Relaxed structures: VMnGaC

In VMnGaC, one Mn atom in 8 was replaced by Ti, Co or Zn. All runs used one cell of 32 atoms, in which the atoms and the lattice relaxed.

Ti substituting for Mn in VMnGaC (P-3m1), 1 in 8, spin-polarized, relaxed in PBEsol:
{"group": "P3m1", "cell": {"a": 5.782, "c": 12.527}, "sites": [["C", "1b", "1/3", "2/3", 0.5024], ["C", "1b", "1/3", "2/3", 0.9987], ["C", "3d", 0.332, 0.166, 0.9994], ["C", "3d", 0.3396, 0.1698, 0.5043], ["Ga", "1a", 0, 0, 0.7442], ["Ga", "1c", "2/3", "1/3", 0.2575], ["Ga", "3d", 0.0001, 0.5001, 0.7444], ["Ga", "3d", 0.1741, 0.3482, 0.2524], ["Mn", "1c", "2/3", "1/3", 0.5834], ["Mn", "3d", 0.0023, 0.5012, 0.42], ["Mn", "3d", 0.1666, 0.3331, 0.5827], ["Ti", "1a", 0, 0, 0.4105], ["V", "1a", 0, 0, 0.0896], ["V", "1c", "2/3", "1/3", 0.9117], ["V", "3d", 0.1663, 0.3326, 0.9118], ["V", "3d", 0.5002, 0.0004, 0.0857]]}

Ti substituting for Mn in VMnGaC (P-3m1), 1 in 8, spin-polarized, relaxed in r2SCAN (doubtful):
{"group": "P3m1", "cell": {"a": 5.841, "c": 12.748}, "sites": [["C", "1b", "1/3", "2/3", 0.5004], ["C", "1b", "1/3", "2/3", 0.9988], ["C", "3d", 0.333, 0.1665, 0.9992], ["C", "3d", 0.3374, 0.1687, 0.5041], ["Ga", "1a", 0, 0, 0.7491], ["Ga", "1c", "2/3", "1/3", 0.2508], ["Ga", "3d", 0, 0.5, 0.7488], ["Ga", "3d", 0.1711, 0.3422, 0.2491], ["Mn", "1c", "2/3", "1/3", 0.5866], ["Mn", "3d", 0.1684, 0.3368, 0.5863], ["Mn", "3d", 0.5001, 0.0002, 0.4152], ["Ti", "1a", 0, 0, 0.4136], ["V", "1a", 0, 0, 0.0871], ["V", "1c", "2/3", "1/3", 0.9125], ["V", "3d", 0.0001, 0.5001, 0.0848], ["V", "3d", 0.1664, 0.3328, 0.9129]]}

Co substituting for Mn in VMnGaC (P-3m1), 1 in 8, spin-polarized, relaxed in PBEsol:
{"group": "P3m1", "cell": {"a": 5.761, "c": 12.447}, "sites": [["C", "1b", "1/3", "2/3", 0.0003], ["C", "1b", "1/3", "2/3", 0.4994], ["C", "3d", 0.3337, 0.1668, 0.0004], ["C", "3d", 0.3365, 0.1682, 0.4996], ["Co", "1a", 0, 0, 0.4188], ["Ga", "1a", 0, 0, 0.7432], ["Ga", "1c", "2/3", "1/3", 0.2569], ["Ga", "3d", 0.0006, 0.5003, 0.7432], ["Ga", "3d", 0.1646, 0.3292, 0.2578], ["Mn", "1c", "2/3", "1/3", 0.5825], ["Mn", "3d", 0.0021, 0.5011, 0.4175], ["Mn", "3d", 0.1661, 0.3322, 0.5802], ["V", "1a", 0, 0, 0.0879], ["V", "1c", "2/3", "1/3", 0.912], ["V", "3d", 0.0002, 0.5001, 0.089], ["V", "3d", 0.1667, 0.3333, 0.912]]}

Co substituting for Mn in VMnGaC (P-3m1), 1 in 8, spin-polarized, relaxed in r2SCAN:
{"group": "P3m1", "cell": {"a": 5.805, "c": 12.609}, "sites": [["C", "1b", "1/3", "2/3", 0.0005], ["C", "1b", "1/3", "2/3", 0.499], ["C", "3d", 0.334, 0.167, 0.0003], ["C", "3d", 0.3346, 0.1673, 0.4993], ["Co", "1a", 0, 0, 0.4222], ["Ga", "1a", 0, 0, 0.7467], ["Ga", "1c", "2/3", "1/3", 0.2533], ["Ga", "3d", 0.1622, 0.3244, 0.2551], ["Ga", "3d", 0.5, 0.0001, 0.7459], ["Mn", "1c", "2/3", "1/3", 0.5829], ["Mn", "3d", 0.0025, 0.5012, 0.4148], ["Mn", "3d", 0.1666, 0.3333, 0.5823], ["V", "1a", 0, 0, 0.0865], ["V", "1c", "2/3", "1/3", 0.9125], ["V", "3d", 0.0003, 0.5001, 0.0885], ["V", "3d", 0.1669, 0.3339, 0.9126]]}

Zn substituting for Mn in VMnGaC (P-3m1), 1 in 8, spin-polarized, relaxed in PBEsol:
{"group": "P3m1", "cell": {"a": 5.788, "c": 12.487}, "sites": [["C", "1b", "1/3", "2/3", 0.5008], ["C", "1b", "1/3", "2/3", 0.9991], ["C", "3d", 0.3328, 0.1664, 0.9995], ["C", "3d", 0.3429, 0.1715, 0.5049], ["Ga", "1a", 0, 0, 0.7439], ["Ga", "1c", "2/3", "1/3", 0.2584], ["Ga", "3d", 0.0007, 0.5003, 0.7441], ["Ga", "3d", 0.1728, 0.3457, 0.253], ["Mn", "1c", "2/3", "1/3", 0.5841], ["Mn", "3d", 0.1642, 0.3285, 0.5806], ["Mn", "3d", 0.501, 0.0019, 0.4227], ["V", "1a", 0, 0, 0.0878], ["V", "1c", "2/3", "1/3", 0.9119], ["V", "3d", 0.1665, 0.333, 0.9117], ["V", "3d", 0.5003, 0.0006, 0.0869], ["Zn", "1a", 0, 0, 0.4034]]}

Zn substituting for Mn in VMnGaC (P-3m1), 1 in 8, spin-polarized, relaxed in r2SCAN (doubtful):
{"group": "P3m1", "cell": {"a": 5.822, "c": 12.722}, "sites": [["C", "1b", "1/3", "2/3", 0.5], ["C", "1b", "1/3", "2/3", 0.9992], ["C", "3d", 0.3335, 0.1667, 0.9995], ["C", "3d", 0.346, 0.173, 0.5064], ["Ga", "1a", 0, 0, 0.7478], ["Ga", "1c", "2/3", "1/3", 0.2532], ["Ga", "3d", 0.0029, 0.5015, 0.7487], ["Ga", "3d", 0.1711, 0.3421, 0.249], ["Mn", "1c", "2/3", "1/3", 0.5895], ["Mn", "3d", 0.0004, 0.5002, 0.4165], ["Mn", "3d", 0.1658, 0.3316, 0.5834], ["V", "1a", 0, 0, 0.0866], ["V", "1c", "2/3", "1/3", 0.9122], ["V", "3d", 0.1663, 0.3327, 0.9126], ["V", "3d", 0.5002, 0.0005, 0.0865], ["Zn", "1a", 0, 0, 0.4043]]}
